Relaxed structures from a DFT study of an O vacancy near the interface of amorphous Al2O3 on amorphous In3GaZn2O8

They can include metastable forms and reference structures, such as a clean host or a free molecule. Learned potentials proposed many of the starting structures, and made any amorphous part.

A periodic cell (Al52Ga10In30O157Zn20, charge +2), relaxed in r2SCAN:
269
Lattice="11 0 0 0 11 0 0 0 26.1985" pbc="T T T"
O 0.376 10.121 0.238
In 8.318 3.469 0.331
O 7.526 9.412 0.329
In 2.517 3.748 0.584
Zn 3.529 0.322 0.744
O 5.579 7.102 0.664
Zn 6.825 0.162 0.812
O 9.285 5.145 1.012
Ga 5.735 5.201 1.063
In 3.512 7.458 1.148
In 9.415 9.142 1.149
O 5.927 3.141 1.18
O 1.364 7.766 1.22
In 0.134 6.055 1.403
O 3.848 5.196 1.455
Zn 0.018 2.464 1.613
O 9.152 2.264 1.79
O 3.267 9.695 1.793
O 3.282 2.027 1.882
Zn 1.31 9.711 2.024
O 1.019 4.04 2.257
O 5.84 0.038 2.522
O 9.522 7.472 2.458
O 0.775 0.773 2.632
Zn 8.525 5.707 2.692
O 8.894 10.504 2.695
In 5.309 2.087 2.83
O 6.596 5.579 2.752
O 4.062 7.273 3.235
Ga 2.305 1.526 3.385
Zn 4.04 5.106 3.411
Zn 8.887 2.708 3.61
In 4.293 9.547 3.616
Ga 10.341 0.021 3.712
O 0.665 6.554 3.721
O 0.297 9.391 3.79
O 7.154 1.942 3.973
O 9.51 4.494 4.106
Ga 10.242 7.714 4.192
In 7.281 10.691 4.181
O 3.518 0.448 4.305
O 4.657 3.473 4.269
In 0.66 4.522 4.334
In 6.368 6.861 4.446
Zn 2.459 7.132 4.419
O 6.058 9.008 4.591
O 1.734 2.676 4.717
O 10.081 1.481 4.83
O 2.648 5.278 4.9
O 8.502 7.134 4.987
O 3.103 8.717 5.38
O 8.966 10.095 5.516
O 6.802 4.826 5.644
Zn 1.246 9.247 5.569
In 6.308 2.727 5.731
Zn 0.792 1.688 6.087
In 3.23 3.728 6.057
In 8.857 4.977 6.078
O 10.899 7.933 6.074
O 6.787 0.61 6.192
O 5.227 6.8 6.194
Zn 3.479 0.53 6.257
In 8.908 0.939 6.599
O 1.514 10.845 6.563
O 4.479 2.205 6.705
O 10.975 4.661 6.712
In 8.702 8.45 6.801
O 8.254 2.983 6.873
In 4.621 8.52 6.976
Zn 5.836 5.348 7.257
Zn 0.038 6.502 7.433
O 2.007 2.668 7.463
O 9.02 6.504 7.607
O 10.69 1.319 7.718
O 4.294 10.467 7.669
O 6.846 8.841 7.964
O 4.138 4.706 8.086
Ga 0.495 10.642 8.114
In 6.293 0.032 8.176
O 10.015 9.494 8.474
In 0.273 3.28 8.62
O 8.261 0.664 8.658
In 3.737 2.696 8.82
In 7.76 2.887 8.934
O 6.81 4.88 8.934
O 5.859 1.961 8.984
O 3.946 8.1 9.006
Zn 8.546 5.736 9.297
O 0.502 7.101 9.335
Zn 2.354 7.274 9.544
O 9.479 4.029 9.611
O 1.495 10.207 9.582
In 3.66 10.115 9.797
O 1.857 3.72 9.899
Ga 10.244 8.35 9.926
In 4.944 5.213 10.018
In 6.693 8.418 10.085
O 3.35 1.18 10.229
O 5.839 10.309 10.247
O 8.624 7.42 10.335
O 10.737 1.767 10.44
In 9.245 0.334 10.459
Zn 1.402 0.895 10.649
O 4.63 3.369 10.852
Zn 6.018 1.897 10.956
O 7.942 1.914 11.035
O 3.184 6.247 11.027
O 6.017 6.653 11.042
O 10.017 9.576 11.402
In 1.816 4.773 11.629
In 9.479 3.168 11.768
O 3.605 9.485 11.893
Ga 3.524 2.216 11.976
Zn 7.966 6.455 12.075
In 4.472 7.509 12.274
O 7.996 4.6 12.446
O 2.1 1.045 12.454
O 10.993 4.412 12.488
O 6.232 8.694 12.556
O 5.11 1.353 12.68
Zn 5.387 10.415 12.652
O 2.923 3.667 12.961
O 10.003 1.467 13.193
Ga 9.966 8.941 13.215
O 8.642 7.669 13.386
O 0.616 8.178 13.602
In 2.383 9.463 13.598
Ga 0.786 1.328 13.68
O 3.383 7.561 13.96
O 5.673 3.947 14.076
Al 7.54 4.269 14.147
Ga 5.879 2.112 14.241
Al 0.074 4.257 14.254
O 7.683 2.463 14.401
Zn 3.813 4.444 14.43
In 7.114 8.64 14.514
O 6.26 10.589 14.55
O 1.121 10.792 14.606
O 1.261 5.434 14.725
O 9.389 9.93 14.715
O 0.845 2.776 14.768
O 9.439 4.576 14.826
Al 0.783 7.096 15.024
In 9.099 1.113 15.168
O 7.253 5.72 15.256
O 3.119 9.481 15.622
O 4 5.826 15.83
O 10.161 7.257 15.785
Al 3.654 7.715 15.837
O 5.17 1.636 15.905
Al 8.944 5.938 15.878
O 5.617 7.733 15.851
Al 6.06 0.104 16.229
Al 9.733 8.976 16.245
O 2.928 3.563 16.253
Al 5.74 5.889 16.317
O 1.932 7.155 16.33
Al 1.8 10.481 16.281
Al 2.199 5.279 16.495
O 8.035 8.551 16.549
Al 1.161 2.622 16.561
O 7.747 0.429 16.72
O 10.295 2.029 16.7
O 2.024 1.12 16.841
O 0.238 9.695 16.933
Al 4.446 2.925 16.962
O 5.686 4.213 17.15
O 0.496 4.275 17.078
O 5.46 9.883 17.342
O 8.823 5.111 17.427
Al 6.506 8.308 17.444
Al 9.713 3.539 17.468
O 3.918 7.782 17.842
O 7.962 2.862 17.857
O 6.604 6.441 17.894
Al 7.211 4.456 18.071
O 2.555 10.226 18.173
Al 7.866 1.192 18.324
O 2.45 5.336 18.294
O 4.152 2.044 18.436
Al 4.086 9.43 18.352
Al 2.487 1.11 18.694
O 1.355 2.557 18.738
Al 0.785 9.592 18.673
Al 2.692 6.97 18.842
Al 1.078 4.389 19.024
O 6.426 0.585 19.177
O 1.3 7.984 19.164
O 6.793 8.576 19.209
O 9.284 0.845 19.349
O 10.103 3.468 19.252
O 10.122 9.079 19.3
O 0.771 0.198 19.549
Al 10.834 1.835 19.543
O 10.985 5.724 19.498
Al 7.176 6.834 19.645
O 7.447 4.766 19.832
Al 5.028 1.551 19.935
Al 10.636 7.428 19.929
Al 9.378 5.036 20.03
O 8.88 6.814 20.035
O 4.501 9.387 20.142
Al 6.35 9.998 20.308
Al 9.435 10.335 20.283
O 3.323 0.874 20.372
O 3.415 6.777 20.458
O 1.854 4.279 20.817
O 5.905 6.42 20.843
O 5.863 2.86 20.925
O 7.935 10.2 21.107
O 0.418 1.9 21.265
Al 6.079 4.673 21.287
Al 4.775 7.773 21.258
O 5.524 0.385 21.414
Al 0.916 0.184 21.465
Al 3.759 10.497 21.49
Al 2.923 5.496 21.557
O 0.105 7.435 21.649
O 2.053 9.827 21.569
O 9.717 4.68 21.742
O 10.378 10.4 21.755
Al 1.382 3.096 22.047
O 6.122 8.781 21.958
O 4.336 4.591 22.179
Al 6.396 1.733 22.251
Al 1.677 8.142 22.397
Al 0.118 5.762 22.554
O 3.605 8.226 22.586
O 8.092 2.134 22.707
O 1.899 6.297 22.741
Al 7.54 9.479 22.667
O 7.124 4.775 22.814
Al 8.683 3.864 22.92
O 2.768 2.394 22.959
O 0.67 4.053 23.284
O 3.929 10.879 23.326
O 0.965 0.422 23.452
Al 4.109 3.42 23.504
O 8.979 8.842 23.494
Al 10.449 9.973 23.452
O 5.547 2.372 23.688
O 7.011 10.941 23.666
Al 2.606 0.871 23.876
O 0.745 8.793 23.894
O 10.142 5.949 24.016
O 5.001 6.367 24.141
Al 8.314 1.18 24.241
Al 4.109 7.825 24.218
Al 6.551 5.688 24.252
Al 5.35 10.709 24.373
Al 9.297 7.364 24.503
O 9.775 0.263 24.595
O 9.266 3.508 24.568
O 5.361 9.011 24.84
Al 10.962 4.107 24.886
O 7.579 7.035 24.862
O 3.984 3.39 25.29
Al 0.458 0.701 25.366
O 2.812 8.03 25.388
O 2.288 0.751 25.565
Al 5.649 2.57 25.607
O 6.574 4.526 25.599
O 7.418 1.726 25.677
Al 1.022 8.445 25.667
O 5.146 0.705 25.847
O 0.335 2.449 25.843
Al 6.544 8.132 25.841
O 1.058 5.039 25.946
O 10.251 7.834 25.907

A periodic cell (Al52Ga10In30O157Zn20), relaxed in r2SCAN:
269
Lattice="11 0 0 0 11 0 0 0 26.1985" pbc="T T T"
O 0.375 10.076 0.219
O 7.578 9.423 0.328
In 8.257 3.426 0.453
O 5.566 7.141 0.646
Zn 3.581 0.292 0.736
In 2.594 3.692 0.659
Zn 6.911 0.188 0.801
O 9.382 5.07 0.882
Ga 5.763 5.242 1.037
In 3.49 7.447 1.112
O 1.351 7.74 1.146
O 6.005 3.088 1.19
In 9.461 9.082 1.157
In 0.213 5.98 1.387
O 3.909 5.169 1.461
Zn 0.047 2.267 1.671
O 3.311 9.657 1.735
O 9.165 2.141 1.774
O 3.369 1.963 1.901
Zn 1.361 9.697 2.029
O 1.082 3.858 2.216
O 9.61 7.391 2.414
O 5.952 10.956 2.516
O 6.733 5.57 2.642
Zn 8.679 5.581 2.623
O 0.853 0.673 2.684
O 9.009 10.392 2.761
In 5.382 2.014 2.868
O 4.072 7.275 3.142
Ga 2.396 1.42 3.413
Zn 4.209 5.139 3.445
In 4.41 9.456 3.531
Zn 8.997 2.576 3.632
O 0.796 6.434 3.556
O 0.474 9.296 3.798
O 9.587 4.403 3.948
Ga 10.412 10.85 3.904
O 7.237 1.828 3.984
Ga 10.44 7.623 4.128
O 3.683 0.363 4.242
In 7.406 10.613 4.238
O 4.844 3.482 4.275
In 0.79 4.405 4.26
In 6.71 6.716 4.423
Zn 2.542 7.088 4.421
O 6.177 8.9 4.603
O 10.201 1.453 4.837
O 1.923 2.574 4.767
O 2.764 5.219 4.821
O 8.741 7.073 4.997
O 3.258 8.681 5.317
O 9.242 10.059 5.507
O 7.093 4.73 5.569
Zn 1.427 9.218 5.729
In 6.462 2.65 5.751
O 5.321 6.524 5.934
In 9.122 4.865 6.034
O 0.142 7.803 5.963
In 3.369 3.733 6.074
Zn 3.622 0.329 6.211
Zn 0.998 1.699 6.203
O 7.026 0.537 6.26
O 0.189 4.552 6.29
O 4.574 2.045 6.58
In 5.059 8.382 6.624
In 9.103 0.891 6.671
O 1.689 10.831 6.715
In 9.163 8.33 6.847
O 8.374 2.916 6.921
Zn 6.122 5.281 7.189
Zn 0.588 6.225 7.245
O 4.676 10.239 7.439
O 2.164 2.781 7.647
O 9.469 6.325 7.611
O 10.85 1.303 7.702
O 7.214 8.757 7.706
O 4.419 4.474 7.872
In 6.591 10.883 8.256
Ga 0.696 10.574 8.428
O 10.212 9.297 8.599
In 4.051 2.414 8.662
O 4.741 7.619 8.707
O 8.512 0.625 8.837
O 7.001 4.921 8.919
In 0.553 2.851 9.004
In 7.876 2.858 8.965
O 6.046 1.813 9.055
Zn 1.746 7.271 9.104
O 1.879 9.248 9.106
Zn 8.858 5.624 9.265
In 3.866 9.654 9.345
In 6.641 7.981 9.621
O 3.456 0.709 9.665
O 9.715 3.818 9.726
In 4.67 5.476 9.707
O 0.508 0.673 10.045
O 5.886 9.903 10.132
Ga 10.084 8.325 10.193
O 8.502 7.279 10.35
O 1.66 3.787 10.463
O 4.492 3.454 10.606
O 0.322 7.06 10.553
O 3.043 6.557 10.665
In 9.488 0.524 10.752
Zn 2.178 0.274 11.004
Zn 5.962 2.131 11.05
O 7.96 2.091 11.048
O 5.887 6.559 11.118
Ga 2.978 3.176 11.649
In 1.347 5.58 11.598
O 9.822 9.6 11.579
O 3.276 9.677 11.755
In 9.284 3.451 11.9
Zn 7.669 6.56 12.128
Zn 5.268 10.405 12.057
In 4.269 7.442 12.182
O 2.339 1.627 12.395
O 5.345 1.211 12.582
O 10.198 1.556 12.579
O 10.796 4.64 12.631
O 7.816 4.72 12.654
O 2.896 4.612 12.781
O 5.776 8.737 12.805
Ga 9.826 8.932 13.318
Ga 0.842 1.482 13.441
O 8.408 7.763 13.484
In 2.315 9.382 13.595
O 0.482 8.206 13.769
O 3.253 7.53 13.952
Ga 5.944 1.759 14.234
O 5.599 3.671 14.198
Al 7.362 4.191 14.283
Al 10.964 4.35 14.343
O 7.762 2.396 14.388
Zn 3.846 4.461 14.392
O 1.192 10.958 14.421
In 6.869 8.777 14.542
O 0.71 2.803 14.691
O 9.413 10.035 14.803
O 6.482 10.827 14.772
O 1.141 5.492 14.869
O 9.365 4.551 15.055
Al 0.676 7.143 15.185
In 9.005 1.063 15.351
O 7.122 5.642 15.385
O 3.014 9.483 15.623
Al 3.574 7.725 15.842
O 3.928 5.837 15.853
O 10.043 7.298 15.906
O 5.515 7.748 15.909
O 5.221 1.64 16.036
Al 8.81 5.982 15.971
O 2.882 3.554 16.203
Al 1.725 10.563 16.175
Al 9.629 9.032 16.317
Al 5.631 5.913 16.416
O 1.885 7.183 16.434
Al 6.127 0.178 16.47
Al 1.118 2.642 16.481
Al 2.167 5.282 16.499
O 7.923 8.593 16.552
O 10.275 2.052 16.707
O 1.962 1.154 16.831
O 0.207 9.758 16.892
O 7.83 0.383 16.97
Al 4.407 2.932 16.966
O 0.477 4.259 17.087
O 5.589 4.255 17.263
Al 9.69 3.603 17.423
O 5.405 9.891 17.4
Al 6.429 8.323 17.484
O 8.785 5.186 17.553
O 7.926 2.916 17.832
O 6.547 6.474 17.946
O 3.878 7.798 17.881
Al 7.154 4.495 18.113
O 2.521 10.288 18.196
O 2.43 5.326 18.303
Al 4.015 9.448 18.38
Al 7.855 1.298 18.467
O 4.085 2.087 18.471
Al 0.77 9.647 18.642
Al 2.452 1.146 18.709
O 1.34 2.577 18.802
Al 2.628 6.977 18.838
Al 1.045 4.396 19.027
O 6.362 0.66 19.173
O 10.087 3.502 19.216
O 1.266 8.038 19.158
O 6.752 8.6 19.239
O 10.079 9.125 19.244
O 10.97 5.774 19.434
O 9.262 0.94 19.46
O 0.716 0.221 19.567
Al 10.822 1.889 19.587
Al 7.145 6.868 19.684
O 7.413 4.792 19.866
Al 10.61 7.467 19.903
Al 4.973 1.608 19.983
Al 9.36 5.074 19.956
O 8.857 6.852 20.029
O 4.458 9.412 20.153
Al 6.307 10.033 20.31
Al 9.432 10.371 20.28
O 3.265 0.915 20.415
O 3.357 6.797 20.467
O 1.796 4.319 20.86
O 5.868 6.442 20.869
O 5.852 2.875 20.973
O 7.912 10.236 21.072
O 0.402 1.918 21.303
Al 6.076 4.686 21.322
Al 4.74 7.8 21.252
O 5.491 0.413 21.395
Al 0.909 0.2 21.486
Al 3.736 10.528 21.495
O 9.765 4.676 21.638
Al 2.887 5.524 21.588
O 0.084 7.455 21.623
O 2.039 9.832 21.563
O 10.368 10.402 21.755
O 6.091 8.827 21.95
Al 1.345 3.125 22.088
O 4.31 4.62 22.198
Al 6.451 1.704 22.304
Al 1.65 8.156 22.387
Al 0.053 5.767 22.529
O 3.579 8.22 22.586
O 8.124 2.278 22.669
Al 7.497 9.57 22.654
O 7.134 4.856 22.836
O 1.829 6.302 22.769
O 2.746 2.451 23.005
Al 8.766 4.067 22.967
O 0.58 4.046 23.334
O 3.932 10.905 23.317
O 0.996 0.438 23.439
Al 10.384 9.966 23.444
Al 4.119 3.447 23.528
O 8.91 8.876 23.478
O 6.977 0.074 23.559
O 5.553 2.404 23.697
O 9.805 5.887 23.811
Al 2.623 0.9 23.882
O 0.706 8.807 23.864
Al 8.526 1.504 24.25
O 4.96 6.374 24.157
Al 4.118 7.862 24.213
Al 6.523 5.725 24.274
Al 5.377 10.761 24.345
Al 9.212 7.371 24.456
O 9.795 0.297 24.561
O 9.291 3.328 24.581
O 5.382 9.055 24.813
O 7.523 7.076 24.882
Al 0.018 3.861 24.989
O 4.005 3.374 25.317
O 2.801 8.053 25.346
Al 0.494 0.608 25.352
O 2.319 0.693 25.562
Al 5.671 2.551 25.611
O 6.581 4.548 25.608
Al 1.004 8.429 25.632
O 7.443 1.735 25.653
O 5.18 0.71 25.841
O 10.241 7.796 25.813
O 0.356 2.315 25.883
O 1.087 4.93 25.931
Al 6.538 8.19 25.859

A periodic cell (Al52Ga10In30O157Zn20, charge +2), relaxed in r2SCAN:
269
Lattice="11 0 0 0 11 0 0 0 26.1985" pbc="T T T"
O 0.4 10.132 0.226
In 8.356 3.416 0.327
O 7.571 9.403 0.345
In 2.585 3.728 0.61
Zn 3.545 0.33 0.721
O 5.623 7.092 0.66
Zn 6.846 0.149 0.803
O 9.408 5.075 0.934
Ga 5.794 5.189 1.05
In 3.544 7.447 1.101
O 5.988 3.102 1.189
O 1.399 7.787 1.195
In 9.467 9.146 1.164
In 0.21 6.058 1.341
O 3.921 5.177 1.465
Zn 0.057 2.344 1.602
O 3.334 9.689 1.735
O 9.18 2.213 1.788
O 3.365 1.996 1.898
Zn 1.38 9.738 2.016
O 1.097 3.912 2.208
O 9.597 7.426 2.427
Zn 8.704 5.573 2.646
O 5.953 10.98 2.557
O 0.839 0.715 2.682
O 6.765 5.557 2.682
O 9.024 10.435 2.786
In 5.378 2.051 2.858
O 4.111 7.291 3.149
Ga 2.383 1.467 3.391
Zn 4.192 5.178 3.435
In 4.436 9.507 3.519
Zn 9.015 2.609 3.629
O 0.769 6.479 3.641
O 0.477 9.335 3.821
Ga 10.442 10.921 3.887
O 7.246 1.876 3.973
O 9.66 4.425 4.082
Ga 10.413 7.696 4.112
O 3.649 0.4 4.246
In 0.822 4.424 4.234
In 7.429 10.661 4.245
O 4.82 3.525 4.267
In 6.703 6.785 4.385
Zn 2.549 7.137 4.371
O 6.198 8.944 4.618
O 1.9 2.624 4.756
O 10.225 1.498 4.873
O 2.721 5.272 4.877
O 8.757 7.129 5.024
O 3.282 8.709 5.304
O 9.276 10.101 5.532
O 7.061 4.732 5.571
Zn 1.482 9.307 5.666
In 6.494 2.652 5.75
O 5.336 6.573 5.916
In 3.428 3.73 6.01
O 0.182 7.91 6.021
In 9.054 4.843 6.088
Zn 3.639 0.366 6.197
Zn 1.012 1.709 6.209
O 7.095 0.578 6.261
O 4.627 2.064 6.577
O 0.185 4.478 6.649
In 5.055 8.412 6.635
In 9.18 0.922 6.714
O 1.668 10.899 6.686
In 9.095 8.412 6.845
Zn 0.3 6.321 6.946
O 8.404 2.943 6.952
Zn 6.064 5.303 7.16
O 4.723 10.296 7.405
O 2.227 2.822 7.564
O 9.4 6.374 7.608
O 7.188 8.782 7.742
O 10.907 1.408 7.818
O 4.365 4.539 7.868
In 6.632 10.916 8.237
Ga 0.728 10.556 8.399
In 4.052 2.452 8.64
In 0.5 3.323 8.638
O 10.248 9.222 8.558
O 4.734 7.656 8.747
O 2.059 9.171 8.674
O 8.548 0.619 8.822
O 6.933 4.928 8.902
In 7.873 2.86 8.981
O 6.042 1.825 9.053
Zn 8.752 5.654 9.266
In 3.938 9.776 9.319
O 3.399 0.759 9.636
O 9.674 3.925 9.685
In 4.751 5.461 9.719
In 6.62 8.031 9.677
Zn 1.985 7.742 9.796
O 0.515 0.183 10.134
O 5.921 9.969 10.144
Ga 10.03 8.342 10.191
O 1.61 3.868 10.342
O 8.482 7.274 10.355
O 0.341 7.079 10.507
O 4.476 3.461 10.58
In 9.536 0.505 10.734
O 3.067 6.51 10.763
Zn 2.181 0.299 11.032
O 7.97 2.083 11.012
Zn 5.958 2.123 11.056
O 5.907 6.552 11.139
Ga 2.92 3.2 11.557
O 9.686 9.552 11.589
In 1.31 5.549 11.655
O 3.226 9.592 11.658
In 9.279 3.44 11.878
Zn 5.297 10.396 12.085
Zn 7.691 6.536 12.169
In 4.335 7.374 12.27
O 2.313 1.674 12.359
O 10.242 1.578 12.48
O 5.324 1.199 12.57
O 10.76 4.639 12.638
O 7.783 4.683 12.613
O 2.867 4.576 12.764
O 5.793 8.735 12.803
Ga 9.791 8.922 13.336
Ga 0.834 1.485 13.434
O 8.392 7.731 13.518
In 2.297 9.354 13.561
O 0.459 8.175 13.725
O 3.22 7.504 13.941
Ga 5.93 1.751 14.231
O 5.591 3.655 14.17
Al 7.365 4.178 14.273
O 7.758 2.371 14.368
Al 10.92 4.331 14.36
Zn 3.818 4.401 14.394
O 1.188 10.94 14.371
In 6.865 8.771 14.571
O 0.643 2.773 14.706
O 1.113 5.474 14.846
O 9.391 10.029 14.813
O 6.45 10.815 14.767
O 9.301 4.557 14.994
Al 0.649 7.128 15.166
In 8.971 1.058 15.401
O 7.085 5.639 15.359
O 2.997 9.466 15.583
O 3.908 5.821 15.833
O 10.022 7.285 15.89
Al 3.554 7.714 15.854
O 5.494 7.74 15.904
O 5.195 1.635 16.023
Al 8.774 5.976 15.951
O 2.853 3.542 16.188
Al 1.713 10.541 16.153
Al 9.615 9.012 16.327
Al 5.609 5.898 16.409
O 1.862 7.171 16.409
Al 6.086 0.168 16.466
Al 1.08 2.625 16.515
Al 2.143 5.273 16.484
O 7.908 8.578 16.559
O 1.937 1.13 16.805
O 10.241 2.041 16.75
O 0.198 9.738 16.877
O 7.783 0.37 16.985
Al 4.381 2.922 16.961
O 0.434 4.258 17.081
O 5.569 4.24 17.258
O 5.385 9.877 17.402
Al 9.661 3.592 17.476
O 8.753 5.164 17.522
Al 6.411 8.31 17.492
O 7.902 2.896 17.869
O 6.528 6.462 17.944
O 3.856 7.79 17.866
Al 7.134 4.484 18.118
O 2.51 10.264 18.175
O 2.407 5.318 18.285
Al 4.005 9.433 18.394
Al 7.828 1.274 18.49
O 4.057 2.057 18.454
Al 0.759 9.624 18.63
Al 2.425 1.113 18.692
O 1.31 2.56 18.754
Al 2.621 6.961 18.835
Al 1.039 4.385 19.033
O 6.343 0.628 19.206
O 1.256 8.016 19.155
O 6.746 8.589 19.243
O 10.073 9.107 19.243
O 10.065 3.493 19.262
O 0.717 0.206 19.548
O 9.246 0.913 19.47
O 10.961 5.747 19.488
Al 10.806 1.867 19.579
Al 7.144 6.858 19.682
O 7.409 4.782 19.873
Al 10.608 7.453 19.922
Al 4.938 1.578 19.961
Al 9.349 5.066 20.026
O 8.851 6.843 20.049
O 4.457 9.396 20.165
Al 6.306 10.009 20.337
Al 9.422 10.344 20.289
O 3.257 0.879 20.406
O 3.372 6.782 20.447
O 1.831 4.281 20.819
O 5.822 2.869 20.929
O 5.87 6.433 20.869
O 7.913 10.203 21.102
O 0.41 1.903 21.287
Al 6.053 4.684 21.305
Al 4.74 7.783 21.251
O 5.479 0.394 21.434
Al 0.91 0.184 21.466
Al 3.727 10.499 21.515
Al 2.902 5.499 21.554
O 0.088 7.441 21.643
O 2.034 9.816 21.572
O 9.703 4.7 21.736
O 10.374 10.384 21.753
O 6.094 8.796 21.961
Al 1.383 3.096 22.059
Al 6.378 1.737 22.245
O 4.317 4.603 22.187
Al 1.664 8.137 22.394
Al 0.106 5.756 22.554
O 3.593 8.217 22.589
O 8.082 2.131 22.676
O 1.88 6.297 22.737
Al 7.529 9.471 22.664
O 7.114 4.772 22.818
Al 8.676 3.86 22.905
O 2.777 2.41 22.972
O 0.657 4.049 23.286
Al 10.434 9.95 23.444
O 3.916 10.867 23.351
O 0.977 0.425 23.451
Al 4.119 3.433 23.519
O 8.968 8.823 23.484
O 5.553 2.374 23.69
O 7.014 10.939 23.654
Al 2.611 0.89 23.886
O 0.742 8.792 23.887
O 10.151 5.939 24.031
Al 8.325 1.181 24.211
O 5.01 6.353 24.155
Al 4.133 7.82 24.208
Al 6.565 5.68 24.264
Al 5.36 10.7 24.368
O 9.26 3.487 24.542
Al 9.31 7.357 24.507
O 9.773 0.246 24.569
O 5.393 9.001 24.837
Al 10.962 4.094 24.899
O 7.597 7.023 24.868
Al 0.452 0.7 25.336
O 4.021 3.384 25.304
O 2.828 8.035 25.362
O 2.286 0.803 25.574
Al 5.68 2.558 25.612
O 6.607 4.507 25.602
O 7.439 1.702 25.66
Al 1.042 8.465 25.656
O 5.172 0.693 25.845
O 0.28 2.426 25.828
Al 6.58 8.132 25.847
O 1.125 5.004 25.928
O 10.274 7.84 25.9
